Relaxed crystal structures

LaGaSb2 (C2221), relaxed in PBE:
{"group": "C222_1", "cell": {"a": 4.404, "b": 23.162, "c": 4.418}, "sites": [["La", "4b", 0, 0.1372, 0.25], ["Ga", "4a", 0.1559, 0, 0], ["Sb", "4b", 0, 0.4108, 0.25], ["Sb", "4b", 0, 0.7503, 0.25]]}

Li2La2Sb3As (I4mm), relaxed in PBE:
{"group": "I4mm", "cell": {"a": 4.296, "c": 22.147}, "sites": [["Sb", "4b", 0, 0.5, 0], ["La", "2a", 0, 0, 0.1208], ["Sb", "2a", 0, 0, 0.6765], ["Li", "4b", 0, 0.5, 0.2572], ["As", "2a", 0, 0, 0.3308], ["La", "2a", 0, 0, 0.8783]]}
